Relaxed structures from a DFT study of Ta on Al's site at the antiphase boundary on (110) in RhAl (Pm-3m)

They can include metastable forms and reference structures, such as a clean host or a free molecule. Learned potentials proposed many of the starting structures, and made any amorphous part.

A guest at one site (Al65Rh66Ta), relaxed in r2SCAN:
132
Lattice="0 8.4251 0 -8.9361 0 0 -1.4894 0.828 23.3657" pbc="T T T"
Rh -8.933 1.666 0.917
Rh -5.955 1.666 0.917
Rh -2.975 1.665 0.917
Al -7.444 3.772 0.921
Al -4.465 3.772 0.921
Al -1.486 3.772 0.921
Rh -8.933 5.879 0.918
Rh -5.954 5.878 0.917
Rh -2.975 5.878 0.917
Al -7.444 7.984 0.92
Al -4.465 7.984 0.92
Al -1.486 7.984 0.92
Al -7.444 1.663 3.028
Al -4.465 1.663 3.024
Al -1.486 1.663 3.028
Rh -8.933 3.77 3.015
Rh -5.954 3.769 3.014
Rh -2.975 3.769 3.014
Al -7.444 5.874 3.028
Al -4.465 5.874 3.027
Al -1.486 5.874 3.028
Rh -8.933 7.982 3.014
Rh -5.955 7.981 3.013
Rh -2.975 7.982 3.013
Rh -8.934 1.66 5.11
Rh -5.953 1.659 5.106
Rh -2.979 1.659 5.106
Al -7.445 3.765 5.135
Al -4.465 3.764 5.133
Al -1.486 3.764 5.135
Rh -8.934 5.873 5.113
Rh -5.955 5.87 5.108
Rh -2.976 5.871 5.108
Al -7.444 7.976 5.132
Al -4.466 7.976 5.125
Al -1.486 7.976 5.132
Al -7.431 1.647 7.25
Rh -8.934 3.745 7.197
Rh -5.955 3.754 7.191
Rh -2.977 3.753 7.191
Rh -8.934 7.976 7.189
Rh -5.951 7.963 7.184
Rh -2.981 7.963 7.185
Al -4.465 1.646 7.266
Al -1.499 1.647 7.251
Al -7.445 5.854 7.263
Al -4.465 5.855 7.259
Al -1.485 5.854 7.263
Rh -8.93 1.572 9.3
Rh -5.958 1.578 9.297
Rh -2.969 1.577 9.298
Rh -8.932 5.793 9.299
Rh -5.944 5.783 9.3
Rh -2.984 5.782 9.299
Al -7.401 7.887 9.325
Al -1.531 7.885 9.326
Al -7.437 3.709 9.37
Al -4.466 3.684 9.377
Al -1.495 3.709 9.37
Al -4.467 7.909 9.371
Ta -8.937 0.429 11.573
Al -5.929 0.459 11.599
Al -3.002 0.458 11.6
Al -8.932 4.668 11.603
Al -5.916 4.666 11.601
Al -3.013 4.666 11.601
Rh -7.437 2.585 11.697
Rh -4.466 2.577 11.703
Rh -1.495 2.584 11.696
Rh -7.439 6.778 11.698
Rh -4.467 6.802 11.7
Rh -1.496 6.776 11.702
Al -8.933 2.532 13.75
Al -5.942 2.518 13.742
Al -2.988 2.518 13.742
Al -5.946 6.725 13.742
Al -2.985 6.725 13.743
Rh -7.435 4.623 13.789
Rh -4.464 4.621 13.805
Rh -1.493 4.621 13.79
Al -8.933 6.708 13.758
Rh -7.436 8.836 13.802
Rh -4.464 8.832 13.812
Rh -1.493 8.837 13.805
Rh -7.44 2.503 15.885
Rh -4.464 2.506 15.893
Rh -1.488 2.502 15.886
Al -8.932 4.611 15.858
Al -5.957 4.611 15.863
Al -2.972 4.611 15.863
Rh -7.441 6.719 15.888
Rh -4.464 6.713 15.892
Rh -1.489 6.719 15.889
Al -8.933 8.824 15.866
Al -5.943 8.823 15.881
Al -2.986 8.823 15.882
Al -8.933 2.502 17.97
Al -5.955 2.502 17.974
Al -2.975 2.503 17.974
Rh -7.444 4.607 17.981
Rh -4.465 4.606 17.983
Rh -1.486 4.607 17.982
Al -8.933 6.712 17.971
Al -5.954 6.712 17.975
Al -2.976 6.711 17.975
Rh -7.445 8.819 17.983
Rh -4.465 8.819 17.991
Rh -1.485 8.819 17.985
Rh -7.444 2.498 20.08
Rh -4.465 2.498 20.082
Rh -1.486 2.498 20.081
Al -8.933 4.604 20.077
Al -5.954 4.604 20.078
Al -2.976 4.604 20.078
Rh -7.444 6.71 20.081
Rh -4.465 6.71 20.083
Rh -1.486 6.71 20.081
Al -8.933 8.817 20.08
Al -5.956 8.817 20.081
Al -2.974 8.817 20.081
Al -8.933 2.496 22.182
Al -5.955 2.496 22.183
Al -2.975 2.496 22.182
Rh -7.444 4.602 22.181
Rh -4.465 4.602 22.183
Rh -1.486 4.603 22.182
Al -8.933 6.708 22.183
Al -5.955 6.708 22.183
Al -2.975 6.708 22.183
Rh -7.444 8.815 22.182
Rh -4.465 8.815 22.182
Rh -1.486 8.815 22.182

A guest at one site (Al65Rh66Ta), relaxed in r2SCAN:
132
Lattice="0 8.4251 0 -8.9361 0 0 -1.4894 0.828 23.3657" pbc="T T T"
Rh -8.933 1.666 0.921
Rh -5.954 1.666 0.92
Rh -2.975 1.666 0.921
Al -7.444 3.772 0.925
Al -4.466 3.772 0.925
Al -1.486 3.772 0.925
Rh -8.933 5.878 0.92
Rh -5.955 5.878 0.92
Rh -2.976 5.878 0.921
Al -7.443 7.984 0.925
Al -4.466 7.984 0.925
Al -1.486 7.984 0.925
Al -7.444 1.663 3.03
Al -4.466 1.663 3.031
Al -1.486 1.663 3.03
Rh -8.933 3.771 3.016
Rh -5.955 3.77 3.016
Rh -2.976 3.77 3.016
Al -7.444 5.876 3.031
Al -4.466 5.876 3.03
Al -1.487 5.876 3.031
Rh -8.934 7.983 3.017
Rh -5.955 7.984 3.016
Rh -2.975 7.983 3.016
Rh -8.934 1.661 5.11
Rh -5.956 1.661 5.109
Rh -2.976 1.661 5.109
Al -7.444 3.767 5.135
Al -4.466 3.767 5.133
Al -1.487 3.767 5.135
Rh -8.934 5.874 5.111
Rh -5.956 5.874 5.108
Rh -2.977 5.874 5.108
Al -7.445 7.978 5.137
Al -4.466 7.978 5.134
Al -1.486 7.978 5.137
Rh -8.935 3.755 7.19
Rh -5.954 3.758 7.187
Rh -2.978 3.757 7.187
Rh -8.935 7.969 7.195
Rh -5.955 7.967 7.189
Rh -2.978 7.967 7.189
Al -7.443 1.648 7.264
Al -1.487 1.648 7.263
Al -4.466 1.65 7.252
Al -7.444 5.863 7.261
Al -4.466 5.861 7.26
Al -1.486 5.862 7.262
Rh -8.933 1.581 9.297
Rh -5.945 1.578 9.285
Rh -2.982 1.578 9.284
Rh -8.931 5.793 9.297
Rh -5.952 5.792 9.293
Rh -2.976 5.791 9.293
Al -7.44 3.705 9.352
Al -4.467 3.696 9.37
Al -1.492 3.705 9.353
Al -7.439 7.912 9.37
Al -4.466 7.91 9.368
Al -1.494 7.911 9.371
Al -8.933 0.426 11.566
Al -5.937 0.45 11.583
Al -2.99 0.45 11.583
Al -8.932 4.687 11.573
Al -5.942 4.68 11.587
Al -2.987 4.679 11.588
Rh -7.415 2.574 11.66
Rh -4.468 2.585 11.688
Rh -1.516 2.575 11.662
Rh -7.436 6.795 11.697
Rh -4.466 6.794 11.686
Rh -1.497 6.794 11.699
Ta -8.932 2.517 13.701
Al -5.924 2.509 13.732
Al -3.005 2.508 13.731
Al -8.933 6.723 13.722
Al -5.924 6.724 13.725
Al -3.005 6.724 13.725
Rh -7.426 4.632 13.792
Rh -4.464 4.618 13.802
Rh -1.502 4.632 13.793
Rh -7.431 8.815 13.79
Rh -4.464 8.827 13.801
Rh -1.496 8.816 13.792
Rh -7.425 2.498 15.903
Rh -4.463 2.498 15.9
Rh -1.503 2.498 15.905
Al -8.932 4.62 15.881
Al -5.947 4.608 15.871
Al -2.981 4.608 15.871
Rh -7.437 6.711 15.879
Rh -4.464 6.71 15.891
Rh -1.49 6.711 15.88
Al -8.932 8.804 15.879
Al -5.948 8.816 15.869
Al -2.98 8.816 15.869
Al -8.932 2.496 17.98
Al -5.944 2.496 17.996
Al -2.985 2.496 17.996
Rh -7.442 4.602 17.988
Rh -4.465 4.605 17.989
Rh -1.488 4.602 17.989
Al -8.932 6.709 17.973
Al -5.957 6.71 17.976
Al -2.972 6.71 17.976
Rh -7.442 8.815 17.987
Rh -4.465 8.812 17.989
Rh -1.488 8.815 17.988
Rh -7.445 2.495 20.087
Rh -4.465 2.495 20.092
Rh -1.485 2.495 20.088
Al -8.933 4.603 20.083
Al -5.955 4.604 20.086
Al -2.976 4.604 20.086
Rh -7.444 6.708 20.085
Rh -4.465 6.708 20.085
Rh -1.486 6.708 20.085
Al -8.933 8.813 20.083
Al -5.955 8.812 20.085
Al -2.976 8.812 20.086
Al -8.933 2.495 22.19
Al -5.956 2.494 22.19
Al -2.974 2.494 22.19
Rh -7.444 4.601 22.186
Rh -4.465 4.601 22.188
Rh -1.486 4.601 22.187
Al -8.933 6.707 22.186
Al -5.954 6.707 22.187
Al -2.976 6.707 22.187
Rh -7.444 8.813 22.186
Rh -4.465 8.813 22.188
Rh -1.486 8.813 22.186

A guest at one site (Al65Rh66Ta), relaxed in r2SCAN:
132
Lattice="0 8.4251 0 -8.9361 0 0 -1.4894 0.828 23.3657" pbc="T T T"
Rh -8.933 1.666 0.925
Rh -5.955 1.666 0.924
Rh -2.976 1.666 0.926
Al -7.444 3.772 0.928
Al -4.465 3.772 0.929
Al -1.487 3.772 0.929
Rh -8.933 5.878 0.925
Rh -5.955 5.878 0.924
Rh -2.976 5.878 0.926
Al -7.443 7.984 0.932
Al -4.467 7.984 0.932
Al -1.485 7.984 0.932
Al -7.444 1.664 3.035
Al -4.466 1.664 3.035
Al -1.487 1.664 3.035
Rh -8.934 3.771 3.02
Rh -5.955 3.771 3.02
Rh -2.976 3.771 3.021
Al -7.444 5.876 3.035
Al -4.466 5.876 3.036
Al -1.487 5.876 3.035
Rh -8.933 7.984 3.02
Rh -5.955 7.984 3.02
Rh -2.976 7.984 3.021
Rh -8.934 1.662 5.112
Rh -5.956 1.662 5.112
Rh -2.977 1.662 5.112
Al -7.445 3.767 5.141
Al -4.467 3.767 5.14
Al -1.487 3.767 5.141
Rh -8.935 5.874 5.113
Rh -5.956 5.874 5.113
Rh -2.977 5.874 5.113
Al -7.445 7.979 5.139
Al -4.466 7.978 5.14
Al -1.487 7.979 5.139
Rh -8.935 3.757 7.196
Rh -5.956 3.756 7.194
Rh -2.977 3.756 7.193
Rh -8.935 7.968 7.192
Rh -5.956 7.968 7.193
Rh -2.977 7.968 7.193
Al -4.466 1.65 7.26
Al -1.486 1.65 7.261
Al -7.444 1.65 7.262
Al -7.445 5.861 7.266
Al -4.466 5.86 7.263
Al -1.486 5.861 7.265
Rh -8.932 1.578 9.291
Rh -5.951 1.579 9.289
Rh -2.977 1.579 9.288
Rh -8.933 5.791 9.3
Rh -5.954 5.789 9.295
Rh -2.975 5.788 9.295
Al -7.446 3.699 9.375
Al -4.467 3.7 9.373
Al -1.487 3.699 9.376
Al -7.445 7.912 9.369
Al -4.467 7.907 9.365
Al -1.488 7.912 9.369
Al -8.932 0.462 11.578
Al -5.937 0.462 11.564
Al -2.991 0.463 11.565
Al -8.932 4.673 11.594
Al -5.955 4.675 11.592
Al -2.973 4.674 11.593
Rh -7.442 2.583 11.68
Rh -4.466 2.587 11.679
Rh -1.489 2.584 11.681
Rh -7.44 6.803 11.679
Rh -4.466 6.796 11.681
Rh -1.492 6.803 11.679
Al -8.933 2.533 13.69
Al -5.945 2.516 13.706
Al -2.984 2.516 13.706
Al -8.933 6.699 13.688
Al -5.945 6.715 13.708
Al -2.985 6.715 13.708
Rh -7.436 4.616 13.797
Rh -4.464 4.616 13.787
Rh -1.493 4.616 13.798
Rh -7.421 8.825 13.768
Rh -4.464 8.828 13.784
Rh -1.506 8.825 13.769
Ta -8.931 8.819 15.842
Rh -7.425 2.513 15.878
Rh -4.463 2.5 15.883
Rh -1.502 2.512 15.88
Al -8.932 4.605 15.853
Al -5.926 4.605 15.853
Al -3.002 4.605 15.853
Rh -7.429 6.695 15.878
Rh -4.464 6.707 15.883
Rh -1.499 6.696 15.88
Al -5.923 8.817 15.856
Al -3.005 8.817 15.856
Al -8.932 2.515 17.994
Al -5.946 2.498 17.98
Al -2.982 2.498 17.981
Rh -7.436 4.601 17.978
Rh -4.464 4.601 17.988
Rh -1.492 4.601 17.979
Al -8.933 6.687 17.994
Al -5.947 6.705 17.98
Al -2.981 6.705 17.981
Rh -7.428 8.813 18
Rh -4.463 8.813 17.994
Rh -1.5 8.813 18.001
Rh -7.441 2.493 20.088
Rh -4.465 2.497 20.089
Rh -1.489 2.493 20.089
Al -8.933 4.601 20.085
Al -5.958 4.601 20.087
Al -2.972 4.601 20.087
Rh -7.441 6.708 20.089
Rh -4.465 6.703 20.089
Rh -1.489 6.708 20.089
Al -8.932 8.813 20.094
Al -5.943 8.813 20.108
Al -2.987 8.813 20.107
Al -8.933 2.495 22.191
Al -5.955 2.496 22.194
Al -2.975 2.496 22.194
Rh -7.444 4.6 22.189
Rh -4.465 4.6 22.189
Rh -1.486 4.6 22.189
Al -8.933 6.706 22.191
Al -5.955 6.705 22.194
Al -2.976 6.704 22.194
Rh -7.444 8.813 22.192
Rh -4.465 8.813 22.196
Rh -1.485 8.813 22.193

A guest at one site (Al65Rh66Ta), relaxed in r2SCAN:
132
Lattice="0 8.4251 0 -8.9361 0 0 -1.4894 0.828 23.3657" pbc="T T T"
Rh -8.936 1.664 0.932
Rh -5.951 1.664 0.931
Rh -2.976 1.669 0.931
Al -7.443 3.772 0.935
Al -4.469 3.772 0.937
Al -1.483 3.772 0.937
Rh -8.937 5.88 0.932
Rh -5.951 5.88 0.931
Rh -2.976 5.875 0.931
Al -7.443 7.984 0.946
Al -4.454 7.984 0.957
Al -1.498 7.985 0.957
Al -7.444 1.665 3.044
Al -4.466 1.667 3.046
Al -1.486 1.667 3.047
Rh -8.933 3.772 3.027
Rh -5.955 3.772 3.026
Rh -2.976 3.772 3.026
Al -7.444 5.876 3.044
Al -4.466 5.875 3.046
Al -1.486 5.875 3.047
Rh -8.933 7.984 3.031
Rh -5.955 7.984 3.03
Rh -2.976 7.984 3.034
Rh -8.934 1.663 5.121
Rh -5.956 1.663 5.121
Rh -2.977 1.663 5.122
Al -7.444 3.767 5.149
Al -4.466 3.767 5.15
Al -1.488 3.767 5.15
Rh -8.934 5.875 5.121
Rh -5.956 5.875 5.121
Rh -2.977 5.875 5.122
Al -7.444 7.98 5.153
Al -4.467 7.98 5.153
Al -1.486 7.98 5.153
Rh -8.935 3.756 7.202
Rh -5.956 3.757 7.202
Rh -2.977 3.757 7.203
Rh -8.934 7.969 7.203
Rh -5.955 7.969 7.203
Rh -2.976 7.969 7.203
Al -7.443 1.65 7.274
Al -1.486 1.65 7.273
Al -4.466 1.65 7.273
Al -7.443 5.862 7.274
Al -4.466 5.862 7.274
Al -1.486 5.862 7.274
Rh -8.932 1.577 9.302
Rh -5.954 1.578 9.302
Rh -2.974 1.577 9.302
Rh -8.932 5.789 9.301
Rh -5.953 5.79 9.303
Rh -2.973 5.789 9.303
Al -7.445 3.7 9.384
Al -4.466 3.7 9.384
Al -1.487 3.699 9.384
Al -7.444 7.911 9.384
Al -4.467 7.912 9.383
Al -1.487 7.911 9.384
Al -8.933 0.461 11.596
Al -5.955 0.461 11.595
Al -2.974 0.461 11.596
Al -8.932 4.674 11.601
Al -5.953 4.673 11.6
Al -2.975 4.673 11.601
Rh -7.446 2.584 11.684
Rh -4.466 2.585 11.683
Rh -1.487 2.585 11.684
Rh -7.444 6.796 11.684
Rh -4.467 6.797 11.681
Rh -1.487 6.796 11.684
Al -8.934 2.512 13.712
Al -5.954 2.513 13.709
Al -2.976 2.513 13.709
Al -8.933 6.721 13.712
Al -5.954 6.721 13.709
Al -2.976 6.721 13.709
Rh -7.442 4.616 13.786
Rh -4.464 4.616 13.787
Rh -1.485 4.616 13.787
Rh -7.444 8.829 13.781
Rh -4.465 8.829 13.775
Rh -1.485 8.829 13.782
Al -8.933 4.605 15.838
Al -5.957 4.605 15.837
Al -2.972 4.605 15.837
Al -8.933 8.818 15.828
Al -5.941 8.818 15.815
Al -2.988 8.818 15.816
Rh -7.44 2.495 15.867
Rh -4.464 2.499 15.868
Rh -1.489 2.496 15.868
Rh -7.439 6.712 15.867
Rh -4.464 6.708 15.868
Rh -1.489 6.711 15.868
Al -8.933 2.52 17.93
Al -5.947 2.499 17.946
Al -2.983 2.499 17.947
Al -8.933 6.683 17.93
Al -5.947 6.703 17.946
Al -2.983 6.704 17.947
Rh -7.436 4.601 17.973
Rh -4.466 4.601 17.965
Rh -1.495 4.601 17.975
Rh -7.429 8.813 17.951
Rh -4.466 8.813 17.962
Rh -1.502 8.813 17.952
Rh -7.428 2.51 20.074
Rh -4.465 2.498 20.077
Rh -1.502 2.509 20.077
Al -8.933 4.6 20.073
Al -5.93 4.6 20.073
Al -3 4.6 20.072
Rh -7.429 6.69 20.074
Rh -4.465 6.701 20.077
Rh -1.502 6.69 20.077
Ta -8.933 8.813 20.071
Al -5.923 8.813 20.074
Al -3.007 8.813 20.074
Al -8.933 2.517 22.212
Al -5.948 2.497 22.196
Al -2.982 2.497 22.197
Rh -7.436 4.6 22.183
Rh -4.464 4.6 22.192
Rh -1.493 4.6 22.185
Al -8.933 6.683 22.213
Al -5.948 6.703 22.196
Al -2.982 6.703 22.197
Rh -7.429 8.812 22.204
Rh -4.464 8.812 22.198
Rh -1.5 8.812 22.205

A guest at one site (Al65Rh66Ta), relaxed in r2SCAN:
132
Lattice="0 8.4251 0 -8.9361 0 0 -1.4894 0.828 23.3657" pbc="T T T"
Rh -8.947 1.666 0.944
Rh -5.94 1.666 0.942
Rh -2.975 1.666 0.935
Al -4.458 3.775 0.937
Al -1.493 3.776 0.938
Rh -8.94 5.879 0.923
Rh -5.946 5.878 0.921
Rh -2.975 5.879 0.93
Al -4.458 7.981 0.938
Al -1.493 7.981 0.938
Al -7.443 3.796 0.954
Al -7.443 7.961 0.954
Rh -8.936 3.77 3.031
Rh -5.951 3.77 3.03
Rh -2.976 3.775 3.03
Al -7.444 5.877 3.045
Al -4.469 5.877 3.047
Al -1.483 5.877 3.047
Rh -8.937 7.986 3.031
Rh -5.951 7.986 3.03
Rh -2.976 7.981 3.03
Al -7.443 1.665 3.056
Al -4.454 1.664 3.067
Al -1.498 1.665 3.068
Rh -8.933 1.663 5.128
Rh -5.955 1.663 5.127
Rh -2.976 1.663 5.132
Rh -8.934 5.875 5.124
Rh -5.956 5.875 5.123
Rh -2.977 5.875 5.123
Al -7.444 3.768 5.154
Al -4.466 3.77 5.157
Al -1.487 3.77 5.157
Al -7.444 7.979 5.154
Al -4.466 7.978 5.157
Al -1.487 7.977 5.157
Rh -8.934 3.757 7.207
Rh -5.956 3.757 7.206
Rh -2.976 3.757 7.208
Rh -8.934 7.969 7.207
Rh -5.956 7.969 7.206
Rh -2.977 7.969 7.208
Al -7.443 1.65 7.281
Al -4.466 1.65 7.281
Al -1.485 1.65 7.282
Al -7.444 5.862 7.278
Al -4.465 5.862 7.279
Al -1.487 5.862 7.277
Rh -8.931 1.577 9.308
Rh -5.953 1.577 9.307
Rh -2.975 1.576 9.308
Rh -8.933 5.789 9.305
Rh -5.954 5.789 9.306
Rh -2.973 5.789 9.307
Al -7.444 3.7 9.388
Al -4.466 3.7 9.389
Al -1.487 3.699 9.39
Al -7.444 7.911 9.39
Al -4.467 7.912 9.389
Al -1.487 7.912 9.39
Al -8.933 0.46 11.606
Al -5.954 0.461 11.605
Al -2.974 0.459 11.605
Al -8.933 4.674 11.604
Al -5.954 4.673 11.604
Al -2.974 4.673 11.605
Rh -7.446 2.583 11.686
Rh -4.466 2.584 11.687
Rh -1.488 2.583 11.687
Rh -7.444 6.796 11.689
Rh -4.467 6.796 11.687
Rh -1.487 6.795 11.688
Al -8.934 2.51 13.713
Al -5.956 2.51 13.712
Al -2.974 2.51 13.714
Al -8.933 6.723 13.717
Al -5.953 6.723 13.717
Al -2.976 6.723 13.716
Rh -7.443 4.616 13.788
Rh -4.464 4.616 13.787
Rh -1.485 4.616 13.788
Rh -7.443 8.828 13.788
Rh -4.464 8.828 13.786
Rh -1.485 8.828 13.789
Al -8.933 4.606 15.84
Al -5.954 4.608 15.837
Al -2.975 4.607 15.838
Al -8.933 8.816 15.84
Al -5.954 8.815 15.837
Al -2.975 8.815 15.838
Rh -7.444 2.497 15.866
Rh -4.465 2.497 15.863
Rh -1.485 2.497 15.868
Rh -7.443 6.71 15.871
Rh -4.464 6.71 15.872
Rh -1.484 6.709 15.871
Al -8.933 2.495 17.939
Al -5.943 2.495 17.927
Al -2.987 2.495 17.927
Al -8.933 6.708 17.949
Al -5.958 6.708 17.947
Al -2.972 6.708 17.947
Rh -7.44 4.599 17.963
Rh -4.465 4.604 17.965
Rh -1.489 4.599 17.964
Rh -7.44 8.815 17.963
Rh -4.465 8.81 17.965
Rh -1.49 8.815 17.964
Al -8.934 4.624 20.04
Al -8.934 8.789 20.04
Rh -7.43 2.494 20.051
Rh -4.466 2.494 20.06
Rh -1.501 2.494 20.052
Al -5.948 4.604 20.056
Al -2.982 4.604 20.057
Rh -7.437 6.706 20.071
Rh -4.466 6.706 20.064
Rh -1.495 6.706 20.073
Al -5.948 8.809 20.056
Al -2.983 8.809 20.057
Ta -8.933 2.494 22.18
Al -5.923 2.494 22.18
Al -3.007 2.494 22.18
Rh -7.429 4.617 22.178
Rh -4.465 4.605 22.18
Rh -1.502 4.617 22.182
Al -8.933 6.706 22.18
Al -5.93 6.707 22.18
Al -3 6.706 22.18
Rh -7.429 8.796 22.179
Rh -4.465 8.808 22.18
Rh -1.502 8.796 22.182
